Relaxed structures: amorphous Ge29Si18Se53

A learned potential made each cell by melting and quenching, and DFT then relaxed it at 0 K.

A cell of the glass, with its volume free (29 Ge, 53 Se and 18 Si atoms), relaxed in r2SCAN+rVV10:
100
Lattice="14.0893 0 0 0 14.0893 0 0 0 14.0893" pbc="T T T"
Ge 12.313 11.567 0.038
Si 3.153 4.119 0.121
Si 11.634 7.916 0.118
Se 4.348 12.841 0.188
Se 5.378 3.767 0.382
Se 13.638 7.033 0.615
Se 7.619 14.025 0.649
Se 9.965 6.443 0.675
Ge 10.797 13.536 0.7
Se 12.081 3.39 1.146
Se 10.969 9.83 1.138
Ge 6.436 11.877 1.172
Ge 0.277 11.554 1.371
Si 1.284 13.744 1.678
Ge 2.009 8.519 1.927
Se 1.951 4.4 2.029
Si 3.53 13.474 2.164
Ge 6.148 7.27 2.347
Se 4.067 9.694 2.656
Se 7.373 5.092 2.863
Se 8.033 8.935 2.857
Se 4.285 1.44 3.026
Se 11.916 13.392 3.188
Se 0.484 1.107 3.304
Si 2.289 2.52 3.332
Ge 0.514 10.158 3.374
Se 9.045 1.794 3.619
Si 3.631 11.671 3.703
Se 7.072 13.192 3.795
Ge 10.584 3.742 3.91
Ge 10.213 11.609 3.944
Se 0.973 6.484 4.162
Si 10.774 0.704 4.623
Ge 12.366 10.298 4.573
Si 6.934 9.383 4.755
Ge 5.731 11.523 4.837
Se 11.667 7.983 4.948
Se 1.73 11.619 4.92
Si 7.12 5.65 4.981
Se 5.593 7.462 5.01
Se 12.009 2.379 5.449
Se 2.497 3.237 5.551
Si 13.628 7.26 5.747
Ge 7.673 0.236 5.917
Si 1.577 5.267 6.011
Se 9.077 5.977 6.134
Se 10.054 13.147 6.095
Se 6.104 4.065 6.259
Se 8.405 9.645 6.511
Se 0.735 8.869 6.928
Ge 12.962 10.47 6.982
Se 13.553 5.349 7.054
Se 5.891 12.456 7.075
Se 2.962 6.41 7.396
Si 7.828 4.759 7.604
Si 6.895 10.585 7.97
Se 9.053 2.998 8.312
Se 13.826 12.256 8.278
Se 5.284 9.06 8.369
Se 11.337 9.611 8.477
Se 2.133 0.857 8.736
Ge 1.077 7.2 8.852
Se 5.977 0.896 9.125
Se 3.929 4 9.337
Se 7.206 6.178 9.278
Se 12.413 1.32 9.633
Si 3.958 1.798 9.846
Se 8.245 11.128 9.765
Ge 12.05 11.541 9.752
Ge 10.263 13.323 9.799
Ge 7.443 2.575 10.026
Se 2.178 9.521 10.094
Si 0.542 1.15 10.411
Ge 5.977 4.509 10.44
Ge 4.559 9.614 10.647
Se 4.634 12.048 10.731
Se 0.844 3.249 11.289
Si 6.776 12 11.397
Ge 11.434 2.129 11.738
Se 11.429 4.564 11.709
Ge 8.923 1.877 11.835
Se 11.678 8.27 11.908
Ge 12.867 10.523 11.917
Se 0.724 13.477 11.869
Se 4.099 1.313 12.045
Ge 13.978 6.864 12.218
Ge 0.868 9.236 12.163
Se 10.11 12.656 12.169
Ge 7.988 13.806 12.472
Ge 5.458 5.379 12.715
Si 2.267 2.426 12.88
Se 3.126 6.067 12.975
Se 6.885 7.2 13.058
Ge 5.127 8.955 13.138
Se 7.148 10.517 13.144
Se 8.579 3.322 13.74
Ge 0.725 0.861 13.809
Si 10.589 4.449 13.822
Ge 12.364 1.308 13.951
Se 1.972 10.343 14.037

A cell of the glass, with its volume free (29 Ge, 53 Se and 18 Si atoms), relaxed in r2SCAN+rVV10:
100
Lattice="13.9399 0 0 0 13.9399 0 0 0 13.9399" pbc="T T T"
Ge 10.685 6.464 0.007
Se 3.983 13.212 0.103
Ge 7.974 2.36 0.39
Se 12.193 0.4 0.523
Ge 0.772 0.172 0.672
Se 10.968 4.319 1.129
Si 12.014 12.182 1.076
Ge 1.643 5.596 1.758
Si 1.773 10.449 1.824
Se 0.62 3.393 1.904
Ge 4.065 5.078 1.935
Se 5.517 10.375 1.94
Si 3.741 11.773 1.897
Se 6.051 1.515 2.077
Se 10.101 11.363 2.055
Ge 8.963 7.588 2.247
Se 0.141 12.108 2.249
Se 9.621 1.432 2.43
Se 7.903 5.284 2.584
Ge 2.412 1.035 2.95
Ge 11.981 5.24 3.039
Ge 4.301 2.856 3.177
Ge 0.111 6.695 3.344
Si 7.812 1.081 3.529
Se 2.066 9.042 3.55
Se 4.459 6.728 3.719
Se 3.718 12.995 3.822
Ge 12.499 8.733 4.04
Si 6.728 6.417 4.097
Se 10.624 6.974 4.148
Ge 4.925 9.401 4.082
Si 0.199 3.319 4.19
Si 10.134 12.249 4.166
Se 7.515 8.543 4.288
Se 7.829 12.87 4.503
Se 11.787 13.701 4.479
Se 11.912 3.358 4.558
Se 1.172 1.495 5.073
Se 1.07 5.295 5.189
Se 7.615 2.31 5.497
Ge 5.329 3.244 5.489
Se 10.383 10.642 5.714
Se 0.838 11.638 5.976
Si 6.332 5.382 6.112
Ge 1.556 9.289 6.285
Se 13.156 8.327 6.416
Ge 12.061 12.348 6.578
Ge 12.871 5.742 6.691
Ge 7.55 0.06 6.907
Se 4.439 1.821 7.14
Se 5.175 7.059 7.208
Se 9.977 0.389 7.346
Se 8.183 5.178 7.477
Ge 2.595 3.367 7.742
Ge 4.244 10.911 7.748
Se 8.26 8.969 8.023
Ge 13.08 0.872 8.187
Se 11.951 3.168 8.192
Si 7.152 7.011 8.351
Ge 0.722 12.034 8.417
Se 3.16 13.034 8.477
Se 0.461 5.776 8.968
Se 1.414 9.677 9.114
Se 10.79 6.637 9.197
Se 11.334 10.424 9.316
Se 1.166 2.005 9.489
Si 9.949 0.239 9.626
Si 9.884 8.678 9.615
Si 13.506 3.688 9.716
Se 3.75 4.383 9.755
Se 5.586 10.782 9.755
Se 12.075 0.087 10.342
Ge 6.133 3.971 10.254
Ge 13.289 9.415 10.282
Se 8.621 12.441 10.288
Ge 12.829 7.007 10.387
Si 4.372 12.596 10.42
Se 6.287 6.692 10.468
Se 5.485 0.638 10.597
Se 8.819 2.006 10.558
Si 7.624 0.234 11.406
Se 9.049 8.984 11.745
Ge 2.283 4.175 11.784
Se 12.721 3.67 11.865
Se 0.891 12.542 11.996
Si 7.879 7.055 12.119
Si 3.125 11.941 12.332
Se 9.173 5.256 12.365
Se 3.415 6.384 12.41
Si 13.823 10.491 12.362
Se 3.459 9.712 12.529
Ge 12.867 5.976 12.591
Ge 5.91 3.53 12.832
Se 3.616 2.818 13.301
Se 11.78 10.679 13.303
Ge 1.219 6.687 13.526
Se 7.935 13.887 13.586
Ge 1.408 9.219 13.711
Si 5.223 5.63 13.802
Se 6.49 7.608 13.86

A cell of the glass, with its volume free (29 Ge, 53 Se and 18 Si atoms), relaxed in r2SCAN+rVV10:
100
Lattice="13.9666 0 0 0 13.9666 0 0 0 13.9666" pbc="T T T"
Ge 13.465 12.62 0.073
Se 11.714 0.568 0.236
Se 10.503 5.689 0.497
Ge 1.537 0.189 0.658
Ge 9.331 7.764 0.731
Ge 4.923 11.24 0.672
Ge 12.636 3.077 0.791
Se 10.669 9.781 0.906
Ge 7.278 4.097 0.977
Se 13.797 5.734 1.035
Ge 2.158 4.582 1.226
Se 1.627 10.242 1.256
Se 5.007 3.149 1.428
Si 4.521 13.415 1.552
Ge 8.752 10.942 1.665
Se 0.872 2.361 1.755
Si 7.936 0.442 1.882
Se 8.711 2.432 2.412
Si 11.669 13.798 2.386
Se 4.127 7.654 2.457
Ge 1.515 8.075 2.549
Se 13.064 12.087 2.496
Ge 5.128 9.828 2.743
Se 2.614 13.498 2.755
Se 9.509 12.95 2.951
Ge 8.544 7.409 3.055
Se 6.176 13.648 3.124
Se 7.152 5.478 3.221
Ge 7.511 9.609 3.351
Se 11.849 1.591 3.858
Se 11.893 8.471 4.041
Ge 5.388 6.775 4.534
Se 10.836 4.773 4.57
Se 0.392 5.633 4.581
Si 10.297 6.934 4.624
Se 1.168 9.335 4.818
Se 4.315 10.854 4.82
Se 3.855 4.659 4.914
Si 13.578 7.675 5.349
Se 8.044 10.808 5.363
Si 13.311 0.942 5.526
Se 1.5 1.886 5.463
Se 13.377 12.728 5.907
Ge 3.226 8.513 6.124
Se 5.785 1.757 6.19
Ge 2.156 6.054 6.152
Si 6.037 10.573 6.376
Se 9.311 0.311 6.808
Si 5.093 3.858 6.762
Se 9.492 7.205 6.757
Se 6.757 5.347 6.961
Ge 10.822 4.994 7.108
Ge 11.042 10.782 7.175
Se 12.527 2.264 7.309
Si 0.816 2.479 7.544
Si 7.651 1.732 7.573
Se 13.295 7.478 7.551
Se 6.038 8.649 7.651
Ge 8.553 3.937 7.802
Se 5.316 12.043 7.982
Se 1.504 4.625 8.221
Ge 11.14 8.49 8.297
Se 2.5 9.405 8.353
Ge 13.169 13.188 8.441
Si 3.734 4.025 8.722
Se 8.966 11.141 8.725
Si 4.619 10.012 8.827
Se 1.757 13.052 8.802
Si 9.079 13.448 8.949
Se 12.728 10.818 9.167
Si 1.643 1.223 9.361
Se 7.253 0.712 9.59
Se 3.771 2.001 9.786
Se 4.367 5.754 10.02
Ge 8.229 4.902 10.086
Se 10.569 13.681 10.611
Ge 10.682 11.191 10.678
Se 0.132 1.259 11.139
Se 9.766 7.263 11.141
Se 5.135 9.615 11.112
Se 9.85 3.521 11.406
Ge 6.093 4.618 11.379
Se 12.98 5.383 11.378
Ge 7.71 10.331 11.593
Se 1.771 11.06 11.74
Se 4.605 13.23 11.65
Si 10.679 5.444 12.208
Si 3.947 11.206 12.404
Ge 0.017 3.176 12.555
Se 2.284 4.116 12.699
Se 2.213 7.385 12.666
Ge 7.962 7.983 12.652
Se 12.998 8.779 12.755
Ge 4.553 2.911 13.025
Se 6.157 6.427 13.045
Si 0.039 6.751 12.993
Si 1.207 9.39 13.179
Ge 3.829 0.602 13.537
Se 7.766 13.947 13.641
Ge 7.233 11.571 13.793

A cell of the glass, with its volume free (29 Ge, 53 Se and 18 Si atoms), relaxed in r2SCAN+rVV10:
100
Lattice="14.1762 0 0 0 14.1762 0 0 0 14.1762" pbc="T T T"
Ge 4.077 0.53 0.096
Si 6.282 13.835 0.075
Se 4.466 2.865 0.201
Se 5.842 11.552 0.197
Si 9.071 4.265 0.721
Se 10.267 2.374 1.208
Se 10.425 6.081 1.162
Ge 11.556 13.353 1.43
Ge 8.599 10.816 1.65
Se 1.658 5.25 1.738
Si 5.997 2.682 1.849
Se 7.181 0.694 1.915
Se 7.196 4.665 1.904
Se 2.775 10.149 1.933
Si 4.429 11.738 1.976
Se 7.968 8.495 2.236
Se 3.344 13.712 2.203
Se 11.276 10.981 2.368
Ge 3.601 7.97 3.032
Se 12.819 3.728 3.054
Se 13.075 7.58 3.13
Si 14.137 5.597 3.254
Ge 5.988 8.795 3.531
Se 10.085 14.103 3.506
Se 4.817 2.921 3.787
Se 5.864 11.243 3.763
Ge 1.881 10.937 4.273
Si 10.94 12.114 4.326
Se 1.241 1.229 4.815
Se 8.608 2.726 4.76
Ge 13.387 2.499 5.029
Si 6.474 2.14 5.145
Se 12.929 12.851 5.192
Se 2.991 8.944 5.303
Se 6.223 14.066 5.292
Ge 11.62 0.711 5.395
Se 0.943 5.78 5.385
Ge 13.206 7.566 5.617
Ge 4.153 11.25 5.608
Se 8.816 7.613 5.778
Se 9.609 11.094 5.777
Ge 6.58 8.336 5.917
Se 11.559 5.517 6.088
Se 5.15 6.516 6.609
Ge 8.19 4.385 6.656
Ge 13.639 4.257 6.75
Si 1.542 1.27 7.098
Se 5.9 3.213 7.112
Ge 7.748 13.793 7.148
Si 5.727 10.206 7.283
Ge 10.015 0.627 7.372
Ge 11.467 11.155 7.496
Se 2.831 13.607 7.623
Se 2.445 3.209 7.772
Se 13.712 1.153 8.182
Ge 8.923 7.262 8.232
Si 9.325 2.832 8.296
Si 11.05 5.965 8.335
Ge 6.489 1.284 8.45
Ge 7.05 11.83 8.544
Si 4.911 7.2 8.808
Se 4.259 9.417 8.822
Ge 10.134 9.353 8.773
Se 10.728 13.162 8.926
Ge 0.279 3.404 9.084
Ge 4.416 0.24 9.233
Se 12.997 6.896 9.243
Se 11.084 3.872 9.367
Se 2.906 6.315 9.551
Se 7.908 2.295 10.047
Ge 8.517 10.537 10.136
Ge 6.905 6.551 10.201
Se 13.731 11.768 10.181
Se 5.381 12.486 10.166
Ge 11.643 8.46 10.479
Se 3.48 1.592 10.941
Se 7.001 8.96 11.28
Ge 12.249 10.57 11.633
Se 10.291 6.83 11.724
Si 3.386 6.077 11.774
Se 11.116 0.816 12.014
Ge 9.938 11.474 11.976
Se 5.508 5.555 12.142
Se 2.7 12.015 12.089
Si 0.443 12.38 12.178
Si 2.642 0.089 12.441
Se 1.738 4.566 12.401
Se 7.654 14.077 12.511
Se 8.762 3.892 12.677
Se 0.419 0.427 12.765
Se 12.552 3.966 12.831
Ge 8.248 7.818 13.15
Si 10.675 2.691 13.164
Se 2.735 7.798 13.222
Si 11.681 5.972 13.423
Ge 9.839 13.485 13.459
Se 13.434 7.412 13.612
Se 13.462 11.098 13.666
Se 9.721 9.786 13.768
Si 1.219 6.216 13.875

A cell of the glass, with its volume free (29 Ge, 53 Se and 18 Si atoms), relaxed in r2SCAN+rVV10:
100
Lattice="14.1064 0 0 0 14.1064 0 0 0 14.1064" pbc="T T T"
Ge 5.88 3.563 0.296
Se 8.89 11.808 0.357
Se 14.059 3.289 0.544
Se 5.69 0.042 0.671
Ge 0.137 12.099 0.728
Ge 1.914 13.925 0.816
Ge 9.617 3.799 0.959
Se 4.107 10.825 1.195
Se 13.113 7.862 1.266
Se 3.507 3.334 1.463
Se 2.672 7.252 1.518
Se 9.753 7.976 2.027
Si 0.692 6.914 2.473
Ge 5.149 12.487 2.461
Ge 0.045 4.548 2.596
Si 11.644 6.956 2.743
Ge 9.72 12.339 2.711
Se 10.02 0.774 2.792
Se 13.707 1.161 2.843
Se 11.665 4.642 2.833
Ge 3.168 13.926 2.903
Se 13.083 11.735 3.019
Se 6.392 8.485 3.302
Ge 7.328 12.088 3.531
Ge 3.388 2.17 3.612
Se 7.719 5.256 3.644
Si 8.353 7.402 3.754
Ge 0.966 2.719 4.039
Si 13.893 13.459 4.163
Se 6.843 1.547 4.263
Ge 5.431 5.778 4.636
Se 0.613 7.758 4.63
Se 1.946 12.68 4.634
Si 9.179 1.301 4.805
Si 6.645 10.201 4.787
Si 12.444 7.532 4.876
Ge 5.073 3.24 5.134
Se 11.317 9.472 5.351
Ge 6.89 13.488 5.434
Se 4.509 10.578 5.469
Se 9.632 3.328 5.679
Si 9.39 8.265 5.738
Ge 13.845 2.27 6.142
Se 2.6 5.099 6.109
Se 13.054 14.075 6.232
Se 9.083 13.754 6.399
Ge 11.811 3.648 6.605
Ge 4.769 12.73 6.573
Si 11.923 6.076 6.702
Se 7.902 9.71 6.67
Ge 2.376 13.745 6.947
Se 6.066 6.157 7.044
Se 4.541 2.077 7.185
Se 9.779 6.643 7.328
Si 2.826 3.485 7.724
Si 3.925 6.173 7.742
Se 1.774 11.476 8.042
Se 3.065 8.25 8.162
Se 0.883 2.442 8.258
Se 13.512 6.324 8.342
Se 5.571 11.579 8.669
Se 11.509 3.081 8.911
Ge 11.801 12.34 8.931
Se 11.894 9.797 9
Se 7.218 0.805 9.508
Se 3.494 4.758 9.508
Si 3.343 11.803 9.581
Si 12.585 4.858 9.872
Si 5.817 13.321 10.243
Se 3.605 13.983 10.275
Se 8.331 3.826 10.396
Se 7.358 7.689 10.482
Ge 13.949 10.16 10.525
Ge 3.286 8.267 10.557
Se 13.772 12.784 10.594
Se 11.021 6.274 10.89
Ge 10.391 9.926 11.037
Se 10.236 12.542 10.999
Se 0.077 3.947 11.178
Si 7.31 2.069 11.447
Ge 5.279 7.033 11.374
Se 3.292 10.551 11.436
Se 1.4 7.602 11.795
Se 6.643 11.977 11.884
Si 9.709 4.734 11.979
Se 5.215 2.467 12.205
Si 12.189 12.438 12.229
Se 12.387 10.166 12.669
Ge 7.957 8.195 12.821
Se 8.682 1.06 12.997
Se 11.081 3.36 13.135
Ge 13.827 5.324 13.164
Ge 4.764 5.623 13.285
Ge 2.232 5.986 13.481
Se 8.411 5.638 13.617
Ge 3.758 12.673 13.632
Si 7.472 13.301 13.574
Se 5.512 8.02 13.683
Ge 2.101 2.11 13.852
Se 12.478 13.761 13.966

A cell of the glass, with its volume free (29 Ge, 53 Se and 18 Si atoms), relaxed in r2SCAN+rVV10:
100
Lattice="14.0874 0 0 0 14.0874 0 0 0 14.0874" pbc="T T T"
Se 13.07 8.303 0.024
Se 3.609 1.952 0.216
Ge 6.875 5.561 0.441
Se 5.976 9.479 0.378
Si 12.442 0.797 0.539
Si 12.456 3.687 0.771
Se 2.249 9.503 0.861
Se 4.238 12.532 0.921
Si 12.258 6.519 1.196
Se 10.658 11.006 1.227
Ge 3.003 7.249 1.394
Ge 5.455 7.333 1.499
Se 11.013 2.197 1.637
Si 12.16 9.409 1.803
Se 8.327 4.453 2.026
Se 13.415 13.451 1.991
Se 13.607 5.022 2.229
Se 11.085 7.652 2.863
Se 6.342 0.473 2.981
Se 13.933 10.101 3.055
Se 7.875 11.114 3.426
Ge 11.536 12.388 3.362
Se 2.093 6.859 3.533
Se 9.829 0.09 3.681
Se 4.958 4.574 3.754
Se 2.566 0.628 3.893
Ge 5.788 7.834 3.884
Si 7.27 4.833 3.971
Se 4.015 11.069 4.107
Si 7.82 13.301 4.219
Si 6.094 10.119 4.405
Ge 13.34 8.148 4.543
Ge 4.833 1.05 4.737
Se 7.811 6.897 4.768
Ge 3.989 6.572 5.107
Se 13.333 1.505 5.159
Se 7.914 3.199 5.428
Se 12.303 5.268 5.584
Si 1.483 1.53 5.65
Se 11.643 9.779 5.743
Ge 13.63 11.334 5.69
Ge 5.277 3.259 6.007
Se 2.167 3.681 6.106
Si 4.349 11.222 6.372
Ge 5.158 13.511 6.502
Se 7.56 13.506 6.494
Si 12.743 3.226 6.602
Se 0.786 9.349 6.638
Se 6.235 9.979 6.685
Ge 7.593 4.879 7.445
Si 2.579 10.31 7.63
Ge 2.12 0.531 7.845
Si 0.591 3.744 7.793
Ge 12.047 6.211 7.842
Se 11.031 2.501 7.862
Se 9.323 9.153 7.908
Ge 11.689 8.719 7.955
Se 4.437 0.915 8.268
Se 13.318 12.448 8.309
Ge 10.083 4.706 8.365
Se 3.625 8.587 8.666
Ge 1.628 12.302 8.737
Si 0.118 5.787 8.843
Se 7.05 3.09 9.113
Se 0.927 2.058 9.384
Ge 12.501 10.553 9.598
Se 7.141 6.787 9.807
Ge 1.918 7.161 9.788
Se 3.416 5.176 9.938
Si 8.746 8.471 9.966
Se 8.418 13.799 10.348
Se 7.218 10.035 10.701
Ge 7.759 4.556 10.839
Se 10.112 4.605 10.77
Se 13.702 5.044 10.932
Se 0.325 9.991 11.045
Si 1.844 11.748 11.099
Ge 1.759 3.797 11.329
Se 10.575 8.268 11.329
Ge 8.806 11.744 11.5
Se 5.108 0.123 11.583
Se 3.847 10.689 11.618
Ge 11.056 10.665 11.651
Ge 4.27 2.623 11.964
Ge 4.18 6.214 12.198
Ge 6.312 7.966 12.181
Si 7.364 0.2 12.336
Ge 2.084 7.78 12.292
Se 1.539 13.556 12.483
Ge 6.368 3.809 12.786
Se 11.521 13.795 12.87
Se 8.302 7.057 13.355
Si 3.645 14.002 13.404
Se 7.983 2.04 13.453
Ge 12.555 11.699 13.623
Se 7.824 12.437 13.578
Se 13.937 2.354 13.784
Se 11.197 5.251 13.763
Se 2.155 5.633 13.828
Si 3.98 10.527 13.947
